Relaxed surfaces of MoWO6 (R3)

Miller indices refer to the conventional cell with roughly a = 10.7 Å, c = 13.1 Å. A slab's termination, or an adsorbate's site, needn't be the most stable one. Unless it was free, the lattice is the bulk crystal's, which may come from another functional.

A (10-11) slab (8 Mo, 48 O and 8 W atoms), relaxed in r2SCAN with the first 28 atoms held:
64
Lattice="7.5576 0 0 0.001 7.5576 0 0 0 29.9472" pbc="T T F"
W 1.731 2.082 12.846
O 7.516 2.104 12.802
Mo 5.468 1.643 12.923
O 5.38 3.734 12.89
O 2.078 3.826 12.858
O 7.517 5.477 12.888
O 1.613 0.037 13.315
O 3.736 1.642 13.276
W 5.462 5.461 13.292
Mo 1.644 5.83 13.286
O 5.867 7.516 13.277
O 3.735 5.864 13.375
O 5.895 2.077 14.928
O 1.715 2.161 14.934
O 5.864 5.379 15.02
O 1.643 5.478 15.018
O 3.82 1.715 16.593
O 1.693 0.046 16.653
W 5.908 1.731 16.672
Mo 2.098 2.098 16.656
O 3.827 5.895 16.677
O 5.953 7.515 16.65
O 2.161 3.82 17.038
W 2.082 5.908 17.023
O 0.046 2.1 17.061
O 5.478 3.736 17.111
O 0.037 5.438 17.141
Mo 5.831 5.467 17.111
O 5.824 2.023 7.225
O 1.718 2.057 7.242
W 5.741 1.751 8.89
Mo 1.923 2.076 8.894
O 1.825 7.508 8.911
O 5.608 7.455 8.895
O 3.735 1.943 9.031
O 3.769 5.657 9.001
O 1.796 3.921 9.179
O 7.514 1.873 9.339
O 5.63 3.839 9.281
O 7.533 5.704 9.322
Mo 5.755 5.602 9.523
W 2.04 5.83 9.488
O 2.039 1.725 11.144
O 5.438 1.632 11.177
O 5.497 5.85 11.207
O 2.132 5.98 11.211
O 5.408 1.589 18.739
O 2.085 1.727 18.748
O 5.538 5.835 18.799
O 2.104 5.933 18.784
W 1.805 1.949 20.443
Mo 5.517 1.718 20.451
O 0.012 1.848 20.612
O 0.055 5.707 20.624
O 1.935 3.71 20.743
O 5.747 3.656 20.715
O 3.816 5.645 20.923
O 5.732 0.037 20.988
O 3.811 1.889 20.963
W 5.637 5.483 21.044
O 1.954 0.127 21.109
Mo 1.819 5.819 21.08
O 1.733 5.546 22.719
O 5.843 5.475 22.723

A (10-11) slab (8 Mo, 48 O and 8 W atoms), relaxed in r2SCAN with the first 28 atoms held:
64
Lattice="7.5576 0 0 0.001 7.5576 0 0 0 29.9434" pbc="T T F"
O 3.821 1.716 12.812
O 1.694 0.047 12.873
W 5.909 1.732 12.892
Mo 2.099 2.099 12.876
O 3.828 5.896 12.896
O 5.954 7.516 12.87
W 2.083 5.909 13.243
O 0.047 2.101 13.28
O 5.479 3.737 13.331
O 2.162 3.821 13.258
Mo 5.832 5.468 13.331
O 0.038 5.439 13.361
O 5.439 1.613 14.937
O 2.101 1.694 14.928
O 5.478 5.866 15.016
O 2.105 5.952 15.016
W 1.731 2.082 16.623
O 7.516 2.104 16.579
O 2.078 3.826 16.636
Mo 5.468 1.643 16.701
O 5.38 3.734 16.667
O 7.517 5.477 16.665
O 1.613 0.037 17.093
O 3.736 1.642 17.053
W 5.462 5.461 17.07
Mo 1.644 5.83 17.063
O 5.867 7.516 17.054
O 3.735 5.864 17.152
O 2.076 1.744 7.235
O 5.509 1.722 7.235
Mo 5.598 1.706 8.896
W 1.862 2.037 8.887
O 5.703 3.835 8.891
O 1.986 3.89 8.9
O 0.043 1.898 9.026
O 0.028 5.656 8.986
O 5.748 7.419 9.152
O 3.834 1.863 9.339
O 3.792 5.666 9.349
O 1.932 7.499 9.303
W 5.581 5.508 9.503
Mo 1.734 5.741 9.512
O 5.899 2.047 11.158
O 1.769 2.147 11.156
O 5.858 5.358 11.206
O 1.625 5.482 11.212
O 5.913 2.064 18.739
O 1.727 2.18 18.745
O 5.808 5.395 18.801
O 1.642 5.508 18.782
Mo 1.979 2.054 20.441
W 5.821 1.823 20.455
O 3.753 1.897 20.634
O 3.732 5.664 20.607
O 1.816 0.116 20.733
O 5.617 0.063 20.699
O 7.507 5.631 20.927
O 7.549 1.909 20.961
O 1.854 3.736 21
W 1.96 5.846 21.037
O 5.563 3.645 21.1
Mo 5.697 5.506 21.074
O 5.482 5.811 22.698
O 2.045 5.858 22.724

A (02-21) slab (12 Mo, 72 O and 12 W atoms), relaxed in r2SCAN with the first 41 atoms held:
96
Lattice="10.6888 0 0 5.3458 9.2559 0 0 0 27.9426" pbc="T T F"
O 9.149 2.243 11.57
O 4.232 6.895 11.564
O 9.526 7.25 11.733
O 6.513 1.999 11.846
O 3.845 2.537 11.826
O 5.698 4.566 11.814
O 10.333 4.678 11.792
O 12.209 6.715 11.78
O 6.877 7.023 12.01
O 11.79 2.375 12.052
O 13.433 9.108 12.079
W 2.381 1.375 12.769
W 5.652 6.022 12.825
W 10.749 6.491 12.769
W 8.042 1.596 13.23
O 4.12 0.714 13.731
O 3.874 5.283 13.666
O 8.029 3.29 13.771
O 11.862 5.138 13.922
O 1.444 0.438 13.951
O 9.521 1.015 14.029
O 9.261 5.71 14.012
O 5.038 7.656 13.988
O 10.985 7.769 13.984
O 2.679 2.893 14.18
O 6.577 5.474 14.241
O 6.804 0.899 14.291
Mo 2.647 4.575 14.719
Mo 5.03 0.152 15.137
Mo 8.314 4.799 15.191
Mo 5.288 8.926 15.191
O 9.576 3.81 15.928
O 13.297 6.333 15.855
O 9.151 8.414 15.933
O 6.865 3.63 16.143
O 4.182 4.165 16.096
O 11.043 1.481 16.177
O 4.989 1.593 16.155
O 6.514 8.17 16.209
O 14.535 8.708 16.189
O 12.221 3.938 16.373
O 10.401 0.362 7.025
O 7.651 4.806 7.14
O 5.88 0.013 7.278
O 13.08 4.358 7.419
O 8.564 2.336 8.048
O 10.815 6.722 8.196
W 9.721 1 8.439
W 10.722 8.378 8.644
W 8.016 4.221 8.686
W 2.727 4.71 9.049
O 8.85 8.411 9.122
O 13.531 6.492 9.349
O 10.984 1.787 9.429
O 9.771 4.081 9.365
O 6.66 3.455 9.5
O 4.258 3.922 9.527
O 6.269 8.089 9.629
O 14.422 8.948 9.556
O 4.996 1.263 9.722
O 7.894 5.908 9.686
O 11.955 8.485 9.99
O 12.207 3.984 10.152
Mo 7.719 7.64 10.318
Mo 5.251 2.612 10.739
Mo 13.579 7.847 10.847
Mo 10.488 3.234 10.852
O 2.521 0.151 11.477
O 11.789 8.497 16.421
O 8.172 6.035 16.466
W 10.883 2.953 17.112
W 13.159 7.568 17.125
W 5.436 3.545 17.223
W 8.315 7.73 17.619
O 9.157 2.196 17.811
O 4.113 6.972 17.994
O 2.84 0.235 18.258
O 5.7 4.904 18.255
O 9.78 7.27 18.328
O 6.389 2.216 18.418
O 3.985 2.744 18.445
O 12.327 6.494 18.412
O 10.406 4.366 18.506
O 11.618 2.089 18.622
O 13.228 8.962 18.625
O 7.178 7.009 18.827
Mo 7.943 1.475 18.906
Mo 2.674 1.883 19.22
Mo 5.304 6.981 19.378
Mo 11.639 5.189 19.529
O 12.795 3.911 19.898
O 5.252 8.588 19.919
O 8.272 1.815 20.517
O 4.804 6.041 20.684
O 2.98 1.433 20.798
O 10.984 5.796 20.946
